Relaxed structures from a DFT study of an O vacancy near the interface of orthorhombic Hf0.5Zr0.5O2(100) on amorphous SiO2

They can include metastable forms and reference structures, such as a clean host or a free molecule. Learned potentials proposed many of the starting structures, and made any amorphous part.

A periodic cell (Hf50O347Si74Zr50, charge +1, net moment 1 μB), relaxed in HSE06:
521
Lattice="11.3553 11.343 0 -11.2586 11.343 0 0 0 25.8547" pbc="T T T"
O -1.616 7.977 0.021
O -1.564 19.326 0.027
O -0.105 10.253 0.054
O -0.048 21.592 0.06
O 2.884 5.994 0.171
O -6.342 7.643 0.239
O 4.955 7.645 0.247
O -4.511 12.409 0.181
O 6.795 12.402 0.192
O 2.938 17.34 0.162
O 0.347 6.776 0.327
O -4.033 8.845 0.263
O 7.27 8.843 0.265
O -1.943 13.234 0.296
O 9.363 13.226 0.291
O 0.401 18.123 0.326
O -8.846 10.92 0.387
O 2.451 10.915 0.379
O -6.354 15.477 0.413
O 4.949 15.47 0.421
Zr -2.19 4.119 0.961
Hf 1.096 4.968 0.955
Zr -8.842 13.173 0.961
Zr 2.464 13.171 0.958
Zr -2.139 15.469 0.958
Hf 1.148 16.313 0.95
Hf -7.741 9.286 1.055
Hf 3.557 9.285 1.058
Zr -0.013 8.591 1.203
Zr 0.039 19.932 1.213
Zr 4.65 5.836 1.306
Zr -4.472 10.689 1.283
Zr 6.834 10.683 1.295
Zr 4.7 17.18 1.304
Hf -3.078 7.394 1.408
Hf -0.794 11.944 1.442
Hf 10.513 11.942 1.443
Hf -5.34 14.126 1.369
Hf 5.966 14.12 1.378
Hf -3.028 18.74 1.41
O -2.514 10.747 1.758
O 8.791 10.746 1.764
O -7.014 12.963 1.794
O 4.29 12.957 1.798
O -0.397 3.71 1.855
O -4.715 6.202 1.883
O 1.857 8.459 1.895
O -0.344 15.06 1.851
O -4.667 17.549 1.881
O 1.913 19.805 1.894
O -5.985 10.094 2.41
O 5.321 10.096 2.427
O -3.569 14.674 2.439
O 7.739 14.67 2.445
O 0.93 1.093 2.467
O 2.018 3.407 2.45
O 0.979 12.436 2.464
O 2.068 14.749 2.451
O -2.418 5.61 2.599
O -1.401 7.931 2.566
O -2.37 16.957 2.596
O -1.354 19.277 2.572
O 3.207 5.59 2.665
O -7.148 7.92 2.664
O 4.152 7.928 2.677
O -0.276 10.23 2.697
O 3.256 16.932 2.664
O -0.228 21.574 2.7
O -4.779 12.369 2.752
O 6.524 12.369 2.763
O 0.708 6.153 2.944
O 0.757 17.503 2.943
O -3.818 8.694 2.965
O 7.485 8.697 2.971
O -8.29 10.754 3.044
O 3.015 10.754 3.046
O -5.964 15.395 3.007
O 5.344 15.389 3.015
O -1.513 1.628 3.114
O -1.463 12.976 3.11
Zr 0.257 2.85 3.621
Zr 2.417 7.328 3.619
Zr -6.665 11.858 3.616
Zr 4.641 11.854 3.625
Zr 0.307 14.195 3.618
Zr 2.472 18.674 3.617
Zr -4.247 5.118 3.66
Zr -2.041 9.698 3.723
Zr 9.266 9.701 3.729
Zr -4.201 16.466 3.656
Hf 3.43 4.082 4.02
Hf -0.999 6.303 4.021
Hf -5.655 8.596 3.964
Hf 5.648 8.599 3.977
Hf -10.048 10.886 3.988
Hf 1.257 10.886 3.99
Hf -3.306 13.162 4.022
Hf 8.001 13.159 4.031
Hf 3.479 15.425 4.023
Hf -0.95 17.649 4.02
O -0.951 4.25 4.537
O -5.466 6.541 4.484
O 5.839 6.547 4.484
O 1.264 8.802 4.517
O -3.194 11.112 4.537
O 8.108 11.109 4.549
O -7.741 13.341 4.476
O 3.568 13.339 4.487
O -0.907 15.595 4.529
O 1.311 20.145 4.513
O 0.519 1.287 5.037
O -6.233 10.35 5.031
O 0.566 12.631 5.032
O 2.76 5.821 5.121
O -1.728 8.098 5.059
O 5.068 10.354 5.057
O -3.953 14.911 5.063
O 7.355 14.908 5.069
O 2.81 17.165 5.124
O -1.682 19.444 5.062
O 1.688 3.554 5.239
O -2.825 5.828 5.231
O 1.736 14.898 5.239
O -2.782 17.177 5.228
O -7.349 8.085 5.269
O 3.958 8.087 5.29
O -0.588 10.383 5.277
O -5.057 12.645 5.346
O -0.537 21.727 5.279
O 6.252 12.643 5.359
O 0.196 6.544 5.72
O -4.328 8.832 5.67
O 6.972 8.839 5.683
O -8.823 11.1 5.722
O 2.48 11.098 5.729
O -6.562 15.619 5.714
O 4.742 15.614 5.721
O 0.241 17.886 5.72
O -2.078 13.383 5.757
O 9.234 13.38 5.763
Zr -2.191 4.088 6.304
Zr 4.576 6.347 6.285
Zr 0.077 8.637 6.269
Zr -4.451 10.895 6.281
Zr 6.861 10.897 6.299
Zr -8.944 13.147 6.286
Zr 2.362 13.148 6.287
Zr -2.146 15.436 6.296
Zr 4.629 17.693 6.283
Zr 0.13 19.979 6.27
Hf -3.179 7.432 6.59
Hf -7.652 9.685 6.611
Hf 3.654 9.689 6.632
Hf -0.894 11.985 6.605
Hf 10.424 11.984 6.613
Hf -3.134 18.78 6.591
Hf 1.366 5.141 6.652
Hf -5.395 14.234 6.662
Hf 5.909 14.232 6.671
Hf 1.417 16.488 6.656
O -4.873 6.25 7.118
O -4.834 17.607 7.123
O 1.975 19.923 7.138
O -0.36 4.002 7.192
O 1.916 8.599 7.159
O -2.634 10.863 7.187
O 8.681 10.863 7.192
O -7.122 13.116 7.2
O 4.182 13.107 7.224
O -0.311 15.346 7.175
O 0.831 1.15 7.605
O -1.413 7.971 7.645
O 0.87 12.489 7.591
O -1.369 19.32 7.644
O 3.141 5.681 7.684
O -5.898 10.251 7.652
O 5.414 10.256 7.708
O -3.632 14.801 7.722
O 7.679 14.792 7.724
O 3.197 17.016 7.694
O -0.282 10.227 7.827
O -2.484 17.051 7.843
O -0.218 21.574 7.829
O 1.99 3.411 7.942
O -2.52 5.705 7.857
O -7.031 7.994 7.869
O 4.258 8.008 7.902
O 2.037 14.751 7.946
O -4.736 12.524 7.987
O 6.567 12.519 7.994
O 0.761 6.298 8.337
O -3.781 8.589 8.323
O 7.514 8.592 8.335
O 0.81 17.634 8.339
O -1.526 1.784 8.429
O -8.231 10.839 8.373
O 3.075 10.854 8.382
O -1.483 13.124 8.425
O -6.006 15.339 8.418
O 5.299 15.327 8.427
Zr -4.36 5.239 8.911
Zr 2.484 7.437 8.884
Zr -2.097 9.757 8.874
Zr 9.232 9.751 8.882
Zr 0.222 14.251 8.943
Zr -4.314 16.588 8.909
Zr 2.552 18.791 8.877
Zr 0.19 2.899 8.957
Zr -6.512 11.995 8.957
Zr 4.792 11.999 8.977
Hf -10.079 10.836 9.147
Hf 1.216 10.852 9.122
Hf -1.082 6.447 9.19
Hf -1.044 17.781 9.177
Hf 3.435 4.045 9.343
Hf -5.602 8.724 9.284
Hf 5.708 8.728 9.3
Hf -3.328 13.296 9.347
Hf 7.991 13.285 9.343
Hf 3.475 15.399 9.349
O -5.587 6.634 9.688
O 5.702 6.657 9.69
O 1.23 8.801 9.69
O 1.268 20.13 9.655
O -0.935 15.721 9.828
O -0.931 4.41 9.875
O -2.993 11.308 9.989
O 8.29 11.288 9.975
O -7.709 13.323 9.999
O 3.593 13.323 10.023
O 0.637 1.225 10.116
O 0.707 12.588 10.094
O 2.751 5.827 10.241
O -1.67 8.184 10.236
O -6.125 10.488 10.243
O -1.649 19.519 10.231
O -0.598 10.419 10.349
O 2.787 17.187 10.253
O -2.869 5.993 10.406
O 5.059 10.473 10.359
O -3.949 15.076 10.406
O 7.367 15.065 10.409
O -2.839 17.339 10.394
O -0.54 21.738 10.362
O -7.405 8.221 10.543
O 1.62 3.544 10.622
O 3.839 8.216 10.593
O -5.053 12.82 10.635
O 6.254 12.806 10.624
O 1.667 14.901 10.64
O -4.267 8.987 10.932
O 7.022 8.999 10.944
O 0.111 6.661 11.022
O 4.726 15.677 11.045
O 0.059 17.916 11.011
O -2.128 2.232 11.134
O 2.197 10.839 11.1
O -9.031 10.86 11.126
O -2.104 13.585 11.146
O -6.584 15.67 11.051
Zr 4.476 6.412 11.448
Zr 0.113 8.775 11.429
Zr 4.509 17.772 11.441
Zr 0.184 20.026 11.445
Zr -2.261 4.294 11.503
Zr -9.068 12.905 11.514
Zr 2.205 12.913 11.51
Zr -2.213 15.651 11.493
Zr -4.571 10.989 11.682
Zr 6.805 11 11.684
Hf -1.31 11.786 11.659
Hf 10.079 11.785 11.667
Hf 1.219 5.266 11.824
Hf -3.079 7.58 11.825
Hf 1.281 16.628 11.849
Hf -3.013 18.924 11.829
O 6.404 6.398 12.145
Hf 3.544 9.676 12.149
Hf -5.338 14.41 12.107
Hf 5.959 14.41 12.086
O -4.919 6.408 12.15
Hf -7.956 9.512 12.325
O 1.873 19.587 12.282
O -0.443 4.005 12.53
O -0.391 15.351 12.512
O 0.29 1.503 12.614
O -2.854 11.135 12.61
O 8.494 11.172 12.605
O 0.294 12.838 12.595
O 2.958 5.92 12.792
O -1.422 8.215 12.849
O 3.065 17.163 12.827
O -0.335 10.341 12.93
O 3.538 12.175 12.902
O -1.362 19.555 12.875
O -0.277 21.688 12.942
O -2.525 5.827 12.99
O -7.792 12.361 12.978
O -2.468 17.177 12.983
O 4.641 7.773 13.145
O -6.143 10.42 13.079
O 5.259 10.386 13.137
O -5.177 12.634 13.137
O 6.151 12.634 13.12
O -6.686 7.766 13.175
O -3.794 15.184 13.22
O 7.489 15.184 13.22
O 1.899 3.305 13.262
O 1.933 14.58 13.28
Si 0.291 2.888 13.423
Si 0.307 14.219 13.413
O -4.012 8.312 13.524
O 7.309 8.309 13.517
O 4.541 14.689 13.536
Si -5.196 7.267 13.566
Si 6.122 7.269 13.556
O -6.725 14.79 13.557
O 0.787 5.89 13.75
Si -6.468 11.873 13.786
Si 4.882 11.861 13.779
O 0.864 17.183 13.775
O 2.611 9.711 13.899
Si -0.987 9.288 14.002
Si -0.917 20.641 14.021
Si -3.496 5.181 14.143
Si -3.437 16.529 14.139
O -8.598 9.859 14.186
Si 2.262 6.128 14.31
Si 2.338 17.466 14.32
Si 3.171 3.509 14.373
Si 3.202 14.837 14.383
O -4.822 6.048 14.607
O -4.763 17.396 14.602
O 0.306 8.669 14.731
O 0.357 20.07 14.813
O -0.249 2.683 14.878
O -0.26 14.025 14.863
O 2.897 4.898 15.137
Si 1.871 8.909 15.071
O -2.081 9.606 15.14
O 9.21 9.614 15.131
O 2.541 7.44 15.179
O 2.961 16.224 15.159
O 2.581 18.783 15.196
Si 1.923 20.271 15.19
O -6.501 12.028 15.41
O 4.812 12.022 15.397
O -2.623 4.998 15.484
O -8.401 13.701 15.467
O 2.914 13.686 15.485
O -2.561 16.352 15.477
O -10.894 11.636 15.993
O 0.384 11.66 15.975
Si -0.234 1.768 16.209
Si -0.241 13.122 16.202
O -1.772 7.349 16.444
Si -7.168 13.18 16.371
Si 4.162 13.176 16.373
O 1.846 9.619 16.537
O -6.228 14.507 16.532
O 5.121 14.49 16.532
O -1.748 18.711 16.453
Si -2.047 8.938 16.636
O -1.787 12.918 16.613
O 9.567 12.931 16.604
Si -2.049 20.299 16.63
Si -1.897 5.765 16.726
Si -1.863 17.128 16.729
O 1.828 20.888 16.703
O -0.505 5.003 17.045
Si 0.608 10.499 17.103
O -0.473 16.367 17.068
Si 0.596 21.835 17.159
O 0.554 2.636 17.32
O 0.55 13.981 17.316
O -3.795 14.429 17.313
O 7.549 14.4 17.341
O 7.786 9.157 17.429
O -0.765 9.645 17.355
O -0.81 21.03 17.393
O -3.453 9.159 17.454
Si -5.252 14.937 17.748
Si 6.092 14.922 17.755
O -7.603 12.742 17.872
O 3.74 12.733 17.875
Si -2.602 13.522 17.867
Si 8.761 13.506 17.875
Si -0.217 3.813 18.122
O -2.674 5.57 18.111
Si -0.208 15.16 18.13
O -5.196 16.511 18.146
O 6.151 16.499 18.144
O -2.661 16.922 18.099
O -10.461 11.326 18.516
O 0.976 11.26 18.483
O -1.561 3.097 18.71
O -3.237 12.313 18.714
O 8.173 12.269 18.709
O -1.563 14.45 18.701
Si -4.189 8.919 18.912
Si 7.074 8.92 18.9
Si -3.968 5.808 19.009
O -5.731 14.102 19.041
O 5.603 14.096 19.05
Si -3.951 17.158 19.001
O -5.805 9.063 19.19
O 5.463 9.068 19.197
O 0.667 4.34 19.335
O -3.972 7.38 19.301
O 7.295 7.384 19.295
Si -7.028 13.192 19.341
Si 4.305 13.186 19.346
O 0.68 15.658 19.353
O 1.281 6.899 19.701
O 1.331 18.217 19.688
O 7.801 9.948 19.911
O -3.479 9.964 19.922
Si 0.346 10.935 19.942
O -1.202 11.282 19.939
Si -2.782 11.416 19.974
Si 8.515 11.387 20.012
O 0.632 20.689 20.05
Si 0.377 22.264 19.994
O 0.537 9.359 20.102
O -6.568 11.877 20.13
O 4.764 11.876 20.142
O 10.084 11.209 20.16
O -3.852 5.055 20.424
Si 1.169 5.433 20.378
O -8.2 8.687 20.392
O 3.08 8.725 20.418
O -7.983 13.997 20.389
O 3.343 13.992 20.386
O -3.818 16.403 20.413
Si 1.199 16.76 20.381
Si 1.548 8.229 20.589
Si -6.598 8.784 20.602
Si 4.687 8.793 20.619
Si 1.618 19.551 20.561
O 2.639 5.091 20.917
O 2.666 16.412 20.921
O 1.016 11.764 21.14
O -10.229 11.73 21.154
O -6.182 15.663 21.243
O 5.119 15.695 21.232
O -3.166 12.204 21.308
O 8.028 12.204 21.291
Si 3.556 3.89 21.436
O -6.088 7.444 21.359
O 5.19 7.447 21.367
Si 3.608 15.231 21.434
O 0.197 5.514 21.675
O -6.25 9.933 21.691
O 5.053 9.937 21.709
Si -6.559 11.505 21.709
Si 4.729 11.506 21.722
Si -4.675 15.942 21.698
Si 6.627 15.949 21.702
O 0.232 16.863 21.679
O 1.078 7.93 22.112
O 1.135 19.275 22.088
O -4.006 14.586 22.243
O 7.267 14.586 22.26
O -7.966 11.782 22.398
O 3.296 11.765 22.36
Si -3.974 12.992 22.426
Si 7.28 12.993 22.444
O -5.462 12.378 22.507
Si -9.545 11.968 22.581
Si 1.724 11.98 22.561
O 5.786 12.394 22.557
O -4.797 5.76 22.838
Si 0.462 6.611 22.843
O -4.754 17.101 22.831
Si 0.513 17.968 22.837
Si -5.823 7.014 22.899
Si 5.474 7.009 22.903
O 3.333 3.656 23.029
O 3.396 14.988 23.027
O 1.382 2.095 23.173
O 1.421 13.453 23.162
O 4.105 6.664 23.672
O -0.896 6.757 23.699
O -10.047 10.893 23.695
O 1.23 10.907 23.683
O 4.157 18.018 23.66
O -0.84 18.121 23.699
O -5.118 8.209 23.76
O 6.18 8.203 23.766
O -3.161 12.747 23.806
O 8.123 12.739 23.806
O 1.625 6.206 23.872
O 1.677 17.562 23.864
Si 2.488 2.833 24.141
Si 2.534 14.174 24.136
Si 2.84 6.929 24.677
Si 2.895 18.279 24.67
O -7.956 13.078 24.984
O 3.338 13.067 24.976
O 2.679 8.458 25.176
O 2.737 19.806 25.174
Si -1.109 6.437 25.287
Si -5.411 8.67 25.261
Si 5.889 8.669 25.266
Si -10.154 11.084 25.278
Si 1.143 11.089 25.269
Si -3.321 13.25 25.302
Si 7.98 13.241 25.305
Si -1.056 17.789 25.285
O 1.857 3.567 25.502
O -0.622 4.793 25.546
O 1.911 14.912 25.497
O -0.57 16.144 25.54
O -6.082 10.094 25.646
O 5.219 10.092 25.656
O -3.81 14.749 25.664
O 7.493 14.741 25.67
O 0.596 1.205 25.798
O -2.657 5.892 25.84
O 0.64 12.552 25.796
O -2.605 17.242 25.838
